Relaxed structures: Pcca BiGaO3(001) on Pm-3m LaAlO3(100)

2 cells of BiGaO3(001) on 4 of LaAlO3(100), with [110] along [010]; the film is strained by +3.8% and −1.4% in the plane and −1.7% along its normal. The learned potential PET-MAD placed the film on the substrate, for up to three pairs of terminations. DFT then relaxed up to 6 Å on each side of the interface, with the rest of the substrate held and the rest of the film rigid, and the same atoms of each slab alone.

The interface (20 Al, 16 Bi, 16 Ga, 20 La and 108 O atoms), relaxed in r2SCAN+rVV10:
180
Lattice="7.5497 0 0 0 7.5497 0 0 0 51.2" pbc="T T F"
O 0.111 2.016 6.603
O 3.663 2.019 6.602
O 0.109 5.532 6.603
O 3.662 5.53 6.603
O 5.662 7.549 6.615
Al 5.663 1.917 6.657
O 5.663 3.774 6.704
Al 5.663 5.633 6.657
Al 1.887 1.713 6.763
Al 1.886 5.838 6.763
O 1.888 0 6.893
La 3.849 0.001 8.484
La 7.475 0.002 8.483
O 5.661 1.831 8.499
O 1.887 2.134 8.507
La 3.841 3.777 8.478
La 7.483 3.776 8.478
O 1.887 5.41 8.506
O 5.661 5.715 8.5
O 1.886 7.548 10.272
Al 1.888 1.913 10.39
O 3.782 1.868 10.388
Al 5.662 1.879 10.408
O 7.543 1.874 10.388
O 5.661 3.774 10.357
Al 1.888 5.634 10.39
O 3.781 5.678 10.387
Al 5.662 5.668 10.408
O 7.543 5.672 10.387
O 5.666 7.549 10.417
O 1.892 3.774 10.523
La 0 0 12.27
La 3.775 0 12.27
O 1.887 1.887 12.27
O 5.662 1.887 12.27
La 0 3.775 12.27
La 3.775 3.775 12.27
O 1.887 5.662 12.27
O 5.662 5.662 12.27
O 1.887 0 14.158
O 5.662 0 14.158
O 0 1.887 14.158
Al 1.887 1.887 14.158
O 3.775 1.887 14.158
Al 5.662 1.887 14.158
O 1.887 3.775 14.158
O 5.662 3.775 14.158
O 0 5.662 14.158
Al 1.887 5.662 14.158
O 3.775 5.662 14.158
Al 5.662 5.662 14.158
La 0 0 16.045
La 3.775 0 16.045
O 1.887 1.887 16.045
O 5.662 1.887 16.045
La 0 3.775 16.045
La 3.775 3.775 16.045
O 1.887 5.662 16.045
O 5.662 5.662 16.045
O 1.887 0 17.932
O 5.662 0 17.932
O 0 1.887 17.932
Al 1.887 1.887 17.932
O 3.775 1.887 17.932
Al 5.662 1.887 17.932
O 1.887 3.775 17.932
O 5.662 3.775 17.932
O 0 5.662 17.932
Al 1.887 5.662 17.932
O 3.775 5.662 17.932
Al 5.662 5.662 17.932
La 3.789 0.01 19.813
O 5.577 1.866 19.832
O 1.984 1.973 19.832
La 3.778 3.768 19.816
La 7.546 3.783 19.814
O 1.78 5.573 19.831
O 5.757 5.69 19.839
La 7.54 7.535 19.816
O 0.005 1.898 21.526
O 3.765 5.645 21.51
O 1.899 7.541 21.532
Al 1.859 1.858 21.717
Al 5.708 1.906 21.741
O 5.668 3.778 21.708
Al 1.921 5.689 21.722
O 5.657 0.009 21.781
Al 5.615 5.656 21.761
O 3.791 1.905 21.874
O 1.887 3.778 21.891
O 7.545 5.668 21.906
La 3.769 0.088 23.572
O 1.669 1.601 23.559
La 0.054 3.762 23.604
La 3.754 3.8 23.606
O 2.142 5.91 23.619
La 0.029 7.521 23.587
O 5.966 1.929 23.675
O 5.305 5.633 23.652
O 1.83 3.67 25.232
O 7.458 5.705 25.302
O 3.858 1.842 25.38
Bi 1.886 5.555 26.344
Ga 2.427 2.325 26.499
Bi 5.685 2.12 26.559
Ga 6.293 5.825 26.74
O 1.317 0.902 26.835
O 5.014 4.535 26.956
O 6.033 0.042 27.168
O 2.26 3.8 27.68
O 0.247 5.528 27.883
O 4.141 1.925 28.003
O 7.095 2.53 28.62
O 3.244 6.355 28.597
Bi 0.363 0.554 28.696
Bi 3.931 4.338 28.917
Ga 3.942 0.434 29.109
Ga 0.21 4.173 29.167
O 2.383 1.117 29.995
O 6.279 4.817 30.13
O 5.398 0.204 30.21
O 1.656 4.045 30.304
Ga 2.061 2.47 31.236
Ga 5.836 6.245 31.236
Bi 5.835 2.475 31.475
Bi 2.06 6.25 31.475
O 0.466 2.019 32.079
O 3.655 2.928 32.076
O 4.241 5.794 32.079
O 7.43 6.703 32.076
O 2.355 0.136 33.099
O 5.546 1.043 33.108
O 6.13 3.911 33.099
O 1.771 4.818 33.108
Bi 0.174 0.588 33.708
Bi 3.949 4.362 33.708
Ga 3.949 0.585 33.945
Ga 0.174 4.359 33.945
O 3.529 2.051 35.024
O 0.593 2.883 35.009
O 7.303 5.826 35.024
O 4.368 6.658 35.009
Ga 2.057 2.472 36.091
Ga 5.832 6.247 36.091
Bi 5.827 2.472 36.331
Bi 2.052 6.246 36.331
O 6.276 0.29 36.939
O 1.608 0.879 36.937
O 2.501 4.065 36.939
O 5.383 4.654 36.937
O 4.391 2.178 37.956
O 7.272 2.766 37.954
O 0.616 5.952 37.956
O 3.497 6.54 37.954
Bi 0.168 0.586 38.561
Bi 3.943 4.361 38.561
Ga 3.946 0.583 38.8
Ga 0.171 4.357 38.8
O 2.436 0.994 39.826
O 6.211 4.769 39.826
O 5.379 0.191 39.918
O 1.604 3.966 39.918
Ga 2.215 2.477 40.899
Ga 5.99 6.252 40.899
Bi 5.846 2.487 41.241
Bi 2.072 6.262 41.241
O 3.815 3.128 41.545
O 0.04 6.903 41.545
O 0.719 2.252 42.009
O 4.494 6.027 42.009
O 2.562 0.329 42.731
O 6.336 4.104 42.731
O 5.677 1.192 42.986
O 1.902 4.967 42.986
Ga 0.537 3.773 43.273
Ga 4.312 7.548 43.273
Bi 0.467 0.753 43.648
Bi 4.242 4.527 43.648
O 0.714 2.59 44.63
O 4.489 6.365 44.63

The strained slab of Pcca BiGaO3(001) alone (16 Bi, 16 Ga and 48 O atoms), relaxed in r2SCAN+rVV10:
80
Lattice="7.5497 0 0 0 7.5497 0 0 0 33.6" pbc="T T F"
O 3.832 1.924 7.188
O 0.058 5.705 7.187
Bi 5.666 2.171 8.174
Bi 1.892 5.948 8.173
Ga 2.648 2.099 8.545
Ga 6.424 5.874 8.545
O 1.453 0.736 8.831
O 5.229 4.512 8.831
O 6.092 0.075 9.087
O 2.319 3.85 9.085
O 4.169 1.919 9.81
O 0.395 5.693 9.809
O 7.07 2.595 10.28
O 3.295 6.371 10.28
Bi 0.158 0.564 10.579
Bi 3.933 4.339 10.578
Ga 3.946 0.422 10.921
Ga 0.172 4.197 10.921
O 2.461 1.034 11.904
O 6.237 4.809 11.904
O 5.431 0.201 11.991
O 1.656 3.976 11.991
Ga 2.069 2.468 13.02
Ga 5.844 6.242 13.02
Bi 5.843 2.473 13.258
Bi 2.068 6.247 13.258
O 0.474 2.017 13.863
O 3.663 2.926 13.859
O 4.249 5.792 13.863
O 7.438 6.701 13.859
O 2.364 0.134 14.883
O 5.554 1.041 14.892
O 6.138 3.909 14.883
O 1.779 4.816 14.892
Bi 0.182 0.586 15.491
Bi 3.957 4.36 15.491
Ga 3.958 0.582 15.729
Ga 0.183 4.357 15.729
O 3.537 2.049 16.807
O 0.602 2.881 16.793
O 7.312 5.823 16.807
O 4.377 6.656 16.793
Ga 2.066 2.47 17.875
Ga 5.84 6.245 17.875
Bi 5.835 2.469 18.115
Bi 2.06 6.244 18.115
O 6.284 0.288 18.723
O 1.617 0.877 18.721
O 2.509 4.063 18.723
O 5.391 4.652 18.721
O 4.399 2.175 19.74
O 7.28 2.763 19.737
O 0.625 5.95 19.74
O 3.505 6.538 19.737
Bi 0.176 0.584 20.345
Bi 3.951 4.359 20.345
Ga 3.954 0.58 20.584
Ga 0.179 4.355 20.584
O 2.445 0.992 21.61
O 6.219 4.767 21.61
O 5.387 0.189 21.702
O 1.612 3.963 21.702
Ga 2.224 2.475 22.683
Ga 5.999 6.25 22.683
Bi 5.855 2.485 23.024
Bi 2.08 6.26 23.024
O 3.823 3.126 23.329
O 0.048 6.901 23.329
O 0.727 2.249 23.793
O 4.502 6.024 23.793
O 2.57 0.327 24.514
O 6.345 4.101 24.514
O 5.685 1.19 24.77
O 1.91 4.964 24.77
Ga 0.546 3.771 25.056
Ga 4.321 7.546 25.056
Bi 0.475 0.75 25.432
Bi 4.25 4.525 25.432
O 0.722 2.588 26.413
O 4.497 6.363 26.413

The interface (20 Al, 16 Bi, 16 Ga, 20 La and 108 O atoms), relaxed in r2SCAN+rVV10:
180
Lattice="7.5497 0 0 0 7.5497 0 0 0 51.84" pbc="T T F"
O 5.663 3.775 6.679
O 1.887 1.883 7.984
La 3.934 3.773 7.973
La 7.397 3.777 7.971
O 1.878 5.673 7.985
O 5.656 1.515 8.133
O 5.662 6.032 8.135
La 3.807 -0.001 8.252
La 7.521 7.549 8.253
O 5.663 3.773 9.764
Al 1.887 1.929 9.916
Al 1.886 5.62 9.916
O 1.889 0 9.951
O 0 1.873 9.966
O 3.774 1.874 9.969
Al 5.662 1.863 9.995
O 0 5.674 9.97
O 3.774 5.673 9.966
Al 5.662 5.685 9.995
O 1.887 3.775 10.05
O 5.662 7.548 10.257
La 0.033 0.003 11.888
La 3.739 0.002 11.887
O 1.886 1.855 11.864
O 5.664 2.01 11.866
La 0.015 3.777 11.857
La 3.756 3.777 11.856
O 5.661 5.537 11.866
O 1.888 5.694 11.865
O 1.887 0 13.753
O 5.662 0 13.753
O 0 1.887 13.753
Al 1.887 1.887 13.753
O 3.775 1.887 13.753
Al 5.662 1.887 13.753
O 1.887 3.775 13.753
O 5.662 3.775 13.753
O 0 5.662 13.753
Al 1.887 5.662 13.753
O 3.775 5.662 13.753
Al 5.662 5.662 13.753
La 0 0 15.641
La 3.775 0 15.641
O 1.887 1.887 15.641
O 5.662 1.887 15.641
La 0 3.775 15.641
La 3.775 3.775 15.641
O 1.887 5.662 15.641
O 5.662 5.662 15.641
O 1.887 0 17.528
O 5.662 0 17.528
O 0 1.887 17.528
Al 1.887 1.887 17.528
O 3.775 1.887 17.528
Al 5.662 1.887 17.528
O 1.887 3.775 17.528
O 5.662 3.775 17.528
O 0 5.662 17.528
Al 1.887 5.662 17.528
O 3.775 5.662 17.528
Al 5.662 5.662 17.528
La 0 0 19.415
La 3.775 0 19.415
O 1.887 1.887 19.415
O 5.662 1.887 19.415
La 0 3.775 19.415
La 3.775 3.775 19.415
O 1.887 5.662 19.415
O 5.662 5.662 19.415
O 1.998 0.002 21.214
O 5.77 3.778 21.236
O 0.005 1.786 21.292
Al 1.893 1.853 21.315
Al 5.668 1.902 21.297
O 3.777 1.989 21.322
O 3.771 5.558 21.265
Al 5.649 5.65 21.32
Al 1.901 5.698 21.306
O 5.573 0.002 21.386
O 1.809 3.777 21.398
O 7.548 5.764 21.359
La 0.024 3.754 23.138
La 3.803 0.01 23.215
O 1.864 1.696 23.241
O 5.679 2.033 23.196
La 3.776 3.769 23.198
O 5.518 5.535 23.245
O 1.956 5.877 23.218
La 0.019 0.008 23.254
O 2.033 3.781 24.811
O 7.479 5.432 24.842
O 5.877 0.035 25.043
Al 5.662 1.861 25.011
Al 1.84 5.584 25.033
O 3.811 1.681 25.052
O 7.49 2.212 25.088
Al 5.67 5.722 25.149
Al 1.93 1.949 25.175
O 3.747 5.941 25.184
O 1.52 0.112 25.475
O 5.252 3.759 25.52
O 1.511 5.579 26.812
Bi 0.098 3.801 26.929
Ga 3.965 3.446 26.965
Ga 0.316 7.137 26.995
O 2.329 2.492 27.067
Bi 3.455 7.102 27.137
O 6.35 5.944 27.199
O 7.498 1.225 27.802
O 3.826 5.093 27.887
O 5.312 2.842 28.124
O 1.819 7.111 28.707
O 0.734 3.966 29.113
O 4.787 7.456 29.181
Bi 1.379 1.75 29.257
Bi 5.434 5.436 29.261
Ga 5.382 1.646 29.521
Ga 1.623 5.516 29.655
O 6.979 1.452 30.536
O 3.194 5.214 30.596
O 4.073 2.272 30.703
O 0.163 6.065 30.693
Ga 3.554 3.772 31.714
Ga 7.329 7.547 31.714
Bi 3.553 0.002 31.952
Bi 7.327 3.777 31.952
O 1.373 0.456 32.553
O 1.959 3.321 32.556
O 5.148 4.231 32.553
O 5.734 7.096 32.556
O 3.848 1.439 33.577
O 7.038 2.346 33.585
O 0.073 5.214 33.577
O 3.264 6.12 33.585
Bi 1.666 1.89 34.185
Bi 5.441 5.665 34.185
Ga 5.442 1.887 34.422
Ga 1.667 5.662 34.422
O 5.861 0.411 35.486
O 5.021 3.353 35.501
O 2.086 4.186 35.486
O 1.246 7.128 35.501
Ga 7.325 0 36.569
Ga 3.55 3.774 36.569
Bi 7.32 3.774 36.809
Bi 3.545 7.549 36.809
O 0.219 1.593 37.417
O 3.101 2.182 37.414
O 3.993 5.367 37.417
O 6.876 5.957 37.414
O 4.99 0.293 38.431
O 5.884 3.48 38.434
O 1.215 4.068 38.431
O 2.109 7.255 38.434
Bi 1.661 1.889 39.038
Bi 5.435 5.663 39.038
Ga 5.439 1.885 39.278
Ga 1.664 5.66 39.278
O 3.929 2.297 40.303
O 0.154 6.072 40.303
O 6.872 1.493 40.396
O 3.097 5.268 40.396
Ga 7.483 0.005 41.377
Ga 3.708 3.78 41.377
Bi 3.564 0.015 41.718
Bi 7.339 3.789 41.718
O 1.533 0.655 42.023
O 5.307 4.43 42.023
O 2.212 3.554 42.486
O 5.987 7.329 42.486
O 4.054 1.631 43.208
O 0.279 5.406 43.208
O 7.17 2.494 43.464
O 3.395 6.269 43.464
Ga 5.805 1.301 43.75
Ga 2.03 5.076 43.75
Bi 1.96 2.055 44.126
Bi 5.734 5.83 44.126
O 5.981 0.118 45.107
O 2.207 3.893 45.107

The interface (20 Al, 16 Bi, 16 Ga, 20 La and 108 O atoms), relaxed in r2SCAN+rVV10:
180
Lattice="7.5497 0 0 0 7.5497 0 0 0 53.76" pbc="T T F"
O 5.934 1.886 7.408
O 5.935 5.662 7.409
La 7.214 0.001 7.619
La 7.213 3.775 7.619
O 1.81 0 9.099
O 1.813 3.774 9.101
O 0.097 1.887 9.254
Al 5.506 1.888 9.252
O 0.097 5.66 9.254
Al 5.505 5.664 9.251
O 5.719 0 9.392
Al 1.943 1.887 9.438
O 5.716 3.775 9.392
Al 1.943 5.662 9.437
O 3.734 1.888 9.493
O 3.733 5.665 9.492
La 3.81 0.002 11.183
La 7.515 0.005 11.217
O 1.842 1.884 11.238
O 5.708 1.887 11.204
La 3.811 3.779 11.181
La 7.513 3.778 11.217
O 1.843 5.661 11.238
O 5.706 5.66 11.205
O 1.887 0 13.103
O 5.662 0 13.103
O 0 1.887 13.103
Al 1.887 1.887 13.103
O 3.775 1.887 13.103
Al 5.662 1.887 13.103
O 1.887 3.775 13.103
O 5.662 3.775 13.103
O 0 5.662 13.103
Al 1.887 5.662 13.103
O 3.775 5.662 13.103
Al 5.662 5.662 13.103
La 0 0 14.99
La 3.775 0 14.99
O 1.887 1.887 14.99
O 5.662 1.887 14.99
La 0 3.775 14.99
La 3.775 3.775 14.99
O 1.887 5.662 14.99
O 5.662 5.662 14.99
O 1.887 0 16.878
O 5.662 0 16.878
O 0 1.887 16.878
Al 1.887 1.887 16.878
O 3.775 1.887 16.878
Al 5.662 1.887 16.878
O 1.887 3.775 16.878
O 5.662 3.775 16.878
O 0 5.662 16.878
Al 1.887 5.662 16.878
O 3.775 5.662 16.878
Al 5.662 5.662 16.878
La 0 0 18.765
La 3.775 0 18.765
O 1.887 1.887 18.765
O 5.662 1.887 18.765
La 0 3.775 18.765
La 3.775 3.775 18.765
O 1.887 5.662 18.765
O 5.662 5.662 18.765
O 5.668 0 20.636
O 0.003 1.89 20.641
Al 5.674 1.886 20.648
O 3.772 5.667 20.604
Al 5.663 5.663 20.646
O 1.885 0.001 20.678
Al 1.876 1.893 20.652
O 3.771 1.884 20.658
O 1.889 3.776 20.651
O 5.663 3.774 20.66
O 0.007 5.66 20.703
Al 1.891 5.659 20.663
La 3.756 0.01 22.494
O 5.655 1.864 22.532
La 3.756 3.768 22.516
O 5.558 5.679 22.52
La 0.023 0.014 22.589
O 1.886 1.916 22.552
La 0.027 3.764 22.594
O 2.009 5.639 22.581
O 7.527 5.67 24.243
O 7.527 1.883 24.349
Al 5.738 5.651 24.316
O 3.803 1.894 24.437
Al 5.73 1.891 24.373
O 1.969 3.788 24.443
O 1.985 7.546 24.364
Al 1.772 1.889 24.459
O 5.583 3.768 24.492
Al 1.76 5.672 24.516
O 5.591 7.546 24.54
O 3.901 5.649 24.664
La 3.688 0.054 26.066
La 3.665 3.725 26.119
O 2.092 1.85 26.39
O 2.059 5.761 26.445
O 5.03 1.893 26.892
O 6.834 5.053 27.316
Ga 0.928 5.599 27.875
Bi 0.893 1.883 28.15
Bi 5.229 5.61 28.509
Ga 4.709 1.791 28.669
O 1.789 4.056 28.69
O 0.836 7.209 28.914
O 5.608 0.262 29.108
O 4.703 3.535 29.226
O 2.94 1.343 29.331
O 6.54 5.416 30.097
O 3.588 5.896 30.344
O 7.544 2.232 30.377
Bi 2.908 3.901 30.525
Bi 7.055 0.042 30.698
Ga 3.135 0.086 30.778
Ga 6.867 3.833 30.985
O 4.563 0.744 31.792
O 0.86 4.455 31.881
O 1.682 7.387 31.926
O 5.415 3.644 32.079
Ga 5.01 2.094 33.002
Ga 1.236 5.869 33.002
Bi 1.237 2.099 33.24
Bi 5.011 5.874 33.24
O 6.605 1.643 33.844
O 3.416 2.553 33.841
O 2.83 5.418 33.844
O 7.191 6.328 33.841
O 1.526 0.668 34.873
O 0.941 3.536 34.865
O 5.3 4.442 34.873
O 4.716 7.311 34.865
Bi 6.898 0.212 35.473
Bi 3.123 3.987 35.473
Ga 3.122 0.209 35.71
Ga 6.897 3.984 35.71
O 3.543 1.675 36.789
O 6.478 2.508 36.775
O 7.317 5.45 36.789
O 2.703 6.282 36.775
Ga 5.014 2.096 37.857
Ga 1.239 5.871 37.857
Bi 1.244 2.096 38.097
Bi 5.019 5.871 38.097
O 5.463 0.504 38.702
O 4.571 3.689 38.705
O 1.688 4.278 38.702
O 0.796 7.464 38.705
O 2.68 1.802 39.722
O 7.349 2.39 39.719
O 6.455 5.577 39.722
O 3.575 6.165 39.719
Bi 6.903 0.211 40.327
Bi 3.129 3.985 40.327
Ga 3.125 0.207 40.566
Ga 6.9 3.982 40.566
O 4.635 0.619 41.591
O 0.86 4.394 41.591
O 5.467 3.59 41.684
O 1.692 7.365 41.684
Ga 4.856 2.102 42.665
Ga 1.081 5.876 42.665
Bi 1.225 2.111 43.006
Bi 5 5.886 43.006
O 3.257 2.752 43.311
O 7.032 6.527 43.311
O 6.352 1.876 43.774
O 2.577 5.651 43.774
O 0.735 3.728 44.496
O 4.51 7.503 44.496
O 1.395 0.816 44.752
O 5.169 4.591 44.752
Ga 6.534 3.398 45.038
Ga 2.759 7.173 45.038
Bi 6.604 0.377 45.414
Bi 2.83 4.152 45.414
O 6.357 2.215 46.395
O 2.583 5.99 46.395
